Relaxed crystal structures

CsPrPdO3 (C2/m), relaxed in HSE06:
{"group": "C2/m", "cell": {"a": 13.454, "b": 3.979, "c": 8.209, "beta": 104.22}, "sites": [["Cs", "4i", 0.1417, 0, 0.0645], ["Pr", "4i", 0.1488, 0, 0.5719], ["Pd", "4i", 0.4906, 0, 0.6996], ["O", "4i", 0.0085, 0, 0.3241], ["O", "4i", 0.3323, 0, 0.6186], ["O", "4i", 0.355, 0, 0.2473]]}

Ba2PdO3 (Immm), relaxed in HSE06:
{"group": "Immm", "cell": {"a": 3.84, "b": 4.084, "c": 13.298}, "sites": [["Ba", "4i", 0, 0, 0.3544], ["Pd", "2a", 0, 0, 0], ["O", "4i", 0, 0, 0.1538], ["O", "2d", 0, 0.5, 0]]}

Ba2PdHfO5 (P4/mmm), relaxed in HSE06:
{"group": "P4/mmm", "cell": {"a": 5.787, "c": 4.103}, "sites": [["Ba", "2e", 0, 0.5, 0.5], ["Hf", "1a", 0, 0, 0], ["Pd", "1c", 0.5, 0.5, 0], ["O", "4j", 0.254, 0.254, 0], ["O", "1b", 0, 0, 0.5]]}

Ba4Pd2HfO8 (Immm), relaxed in HSE06:
{"group": "Immm", "cell": {"a": 4.035, "b": 4.117, "c": 29.399}, "sites": [["Ba", "4i", 0, 0, 0.429], ["Ba", "4i", 0, 0, 0.2969], ["Hf", "2a", 0, 0, 0], ["Pd", "4i", 0, 0, 0.1403], ["O", "2b", 0, 0.5, 0.5], ["O", "2d", 0.5, 0, 0.5], ["O", "4i", 0, 0, 0.0712], ["O", "4i", 0, 0, 0.2087], ["O", "4j", 0.5, 0, 0.3607]]}

Ba4Pd2TiO8 (Immm), relaxed in HSE06:
{"group": "Immm", "cell": {"a": 3.915, "b": 4.059, "c": 29.142}, "sites": [["Ba", "4i", 0, 0, 0.4325], ["Ba", "4i", 0, 0, 0.2979], ["Ti", "2a", 0, 0, 0], ["Pd", "4i", 0, 0, 0.1374], ["O", "2b", 0, 0.5, 0.5], ["O", "2d", 0.5, 0, 0.5], ["O", "4i", 0, 0, 0.0668], ["O", "4i", 0, 0, 0.2064], ["O", "4j", 0.5, 0, 0.3618]]}

Ba4Pd2ZrO8 (Immm), relaxed in HSE06:
{"group": "Immm", "cell": {"a": 4.043, "b": 4.124, "c": 29.418}, "sites": [["Ba", "4i", 0, 0, 0.4289], ["Ba", "4i", 0, 0, 0.2968], ["Zr", "2a", 0, 0, 0], ["Pd", "4i", 0, 0, 0.1405], ["O", "2b", 0, 0.5, 0.5], ["O", "2d", 0.5, 0, 0.5], ["O", "4i", 0, 0, 0.0715], ["O", "4i", 0, 0, 0.2088], ["O", "4j", 0.5, 0, 0.3606]]}

Ba4Pd2SnO8 (Immm), relaxed in HSE06:
{"group": "Immm", "cell": {"a": 3.984, "b": 4.092, "c": 29.508}, "sites": [["Ba", "4i", 0, 0, 0.4296], ["Ba", "4i", 0, 0, 0.2971], ["Sn", "2a", 0, 0, 0], ["Pd", "4i", 0, 0, 0.1403], ["O", "2b", 0, 0.5, 0.5], ["O", "2d", 0.5, 0, 0.5], ["O", "4i", 0, 0, 0.0706], ["O", "4i", 0, 0, 0.2082], ["O", "4j", 0.5, 0, 0.3605]]}

Ba4Pd2HfO8 (Cmmm), relaxed in HSE06:
{"group": "Cmmm", "cell": {"a": 4.101, "b": 30.476, "c": 4.117}, "sites": [["Hf", "2a", 0, 0, 0], ["Ba", "4j", 0, 0.4346, 0.5], ["Ba", "4i", 0, 0.1576, 0], ["Pd", "4j", 0, 0.2858, 0.5], ["O", "2b", 0.5, 0, 0], ["O", "2d", 0, 0, 0.5], ["O", "4i", 0, 0.0696, 0], ["O", "4j", 0, 0.3508, 0.5], ["O", "4j", 0, 0.2191, 0.5]]}

Ba4Pd2HfO8 (I-4m2), relaxed in HSE06:
{"group": "I-4m2", "cell": {"a": 4.081, "c": 29.355}, "sites": [["Ba", "4e", 0, 0, 0.429], ["Ba", "4e", 0, 0, 0.297], ["Hf", "2a", 0, 0, 0], ["Pd", "4e", 0, 0, 0.1404], ["O", "4f", 0, 0.5, -0.0014], ["O", "4e", 0, 0, 0.0712], ["O", "4e", 0, 0, 0.2089], ["O", "4f", 0, 0.5, 0.1391]]}
